Relaxed structures: I41/amd ZrSiO4(110) on I41/amd YPO4(110)

1 cell of ZrSiO4(110) on 1 of YPO4(110), with [1-1-1] along [1-1-1]; the film is strained by +3.9% and +0.5% in the plane and −2.7% along its normal. The learned potential PET-MAD placed the film on the substrate, for up to three pairs of terminations. DFT then relaxed up to 6 Å on each side of the interface, with the rest of the substrate held and the rest of the film rigid, and the same atoms of each slab alone.

The interface (64 O, 8 P, 8 Si, 8 Y and 8 Zr atoms), relaxed in r2SCAN+rVV10:
96
Lattice="5.7099 0 0 -2.5345 5.1166 0 0 0 50.4" pbc="T T F"
O 4.504 1.251 6.648
O -1.315 3.855 6.637
P 4.443 2.556 7.441
Y 0.317 5.115 7.644
O 3.165 2.28 8.331
O 0.002 2.838 8.343
O 1.24 0.347 9.155
O 1.929 4.772 9.16
P 5.708 0.001 10
Y 1.588 2.558 9.971
O -0.208 1.264 10.849
O 3.384 3.852 10.845
O 2.641 1.261 11.566
O 0.535 3.855 11.567
P 2.855 0 12.423
Y -1.267 2.558 12.423
O 4.082 0.364 13.274
O -0.907 4.753 13.274
O 0.36 2.194 13.998
O 2.815 2.922 13.998
Y 0 0 14.849
P 1.588 2.558 14.849
O 1.806 1.297 15.7
O 1.369 3.82 15.7
O 4.661 1.297 16.424
O -1.486 3.82 16.424
Y 2.855 0 17.274
P -1.267 2.558 17.274
O 3.215 2.194 18.125
O -0.04 2.922 18.125
O 1.227 0.364 18.849
O 1.948 4.753 18.849
P 0 0 19.7
Y 1.588 2.558 19.7
O -0.217 1.264 20.553
O 3.393 3.852 20.553
O 2.641 1.268 21.276
O 0.535 3.849 21.276
P 2.855 0 22.126
Y -1.267 2.558 22.141
O 4.085 0.361 22.975
O -0.909 4.756 22.975
O 0.359 2.198 23.746
O 2.817 2.919 23.746
Y 0 0 24.576
P 1.588 2.559 24.594
O 1.812 1.292 25.45
O 1.364 3.825 25.45
O 4.55 1.172 26.091
O -1.374 3.946 26.091
Zr 2.855 0 26.94
Si -1.267 2.559 26.934
O 3.118 2.126 27.79
O 0.059 2.991 27.79
O 1.321 0.452 28.343
O 1.856 4.665 28.343
Si 0.001 0 29.191
Zr 1.588 2.559 29.203
O -0.179 1.375 30.042
O 3.355 3.741 30.042
O 2.675 1.381 30.625
O 0.501 3.737 30.625
Si 2.855 0.001 31.469
Zr -1.267 2.557 31.471
O 4.167 0.461 32.32
O -0.989 4.656 32.321
O 0.279 2.097 32.891
O 2.9 3.02 32.892
Zr 0.002 0.002 33.743
Si 1.589 2.559 33.743
O 1.758 1.18 34.595
O 1.419 3.938 34.594
O 4.612 1.181 35.162
O -1.436 3.939 35.164
Si -1.267 2.559 36.014
Zr 0.321 5.115 36.016
O 3.133 2.097 36.866
O 0.045 3.019 36.865
O 1.312 0.461 37.437
O 1.867 4.655 37.436
Si 0.001 0.001 38.289
Zr 1.59 2.561 38.288
O -0.169 1.378 39.142
O 3.348 3.741 39.143
O 2.686 1.373 39.699
O 0.493 3.746 39.699
Si 2.855 0.002 40.545
Zr -1.266 2.558 40.571
O 4.19 0.436 41.389
O -1.012 4.681 41.391
O 0.224 2.265 42.038
O 2.957 2.852 42.042
Zr 0 0.001 42.723
Si 1.589 2.559 42.974
O 1.391 1.129 43.763
O 1.782 3.991 43.762

The strained slab of I41/amd ZrSiO4(110) alone (32 O, 8 Si and 8 Zr atoms), relaxed in r2SCAN+rVV10:
48
Lattice="5.7099 0 0 -2.5345 5.1166 0 0 0 32" pbc="T T F"
O 4.265 1.123 7.133
O -1.085 3.993 7.131
Si -1.267 2.559 7.916
Zr 2.856 0 8.151
O 3.074 2.26 8.842
O 0.1 2.859 8.845
O 1.332 0.442 9.493
O 1.844 4.676 9.495
Si 0.001 0 10.338
Zr 1.588 2.559 10.313
O -0.175 1.373 11.182
O 3.353 3.744 11.181
O 2.683 1.377 11.737
O 0.494 3.741 11.738
Si 2.855 0.001 12.592
Zr -1.267 2.557 12.594
O 4.167 0.461 13.443
O -0.989 4.655 13.444
O 0.279 2.097 14.014
O 2.9 3.019 14.015
Zr 0.002 0.002 14.866
Si 1.59 2.559 14.867
O 1.759 1.18 15.718
O 1.42 3.938 15.717
O 4.612 1.181 16.285
O -1.436 3.939 16.287
Si -1.267 2.559 17.137
Zr 0.321 5.115 17.139
O 3.133 2.097 17.989
O 0.045 3.019 17.988
O 1.312 0.461 18.56
O 1.867 4.655 18.559
Si 0.002 0.001 19.412
Zr 1.59 2.561 19.411
O -0.169 1.378 20.265
O 3.348 3.741 20.266
O 2.686 1.373 20.822
O 0.494 3.746 20.822
Si 2.856 0.001 21.668
Zr -1.265 2.558 21.694
O 4.191 0.436 22.512
O -1.011 4.681 22.514
O 0.224 2.265 23.161
O 2.958 2.852 23.165
Zr 0.001 0.001 23.846
Si 1.589 2.559 24.097
O 1.392 1.129 24.886
O 1.782 3.991 24.885
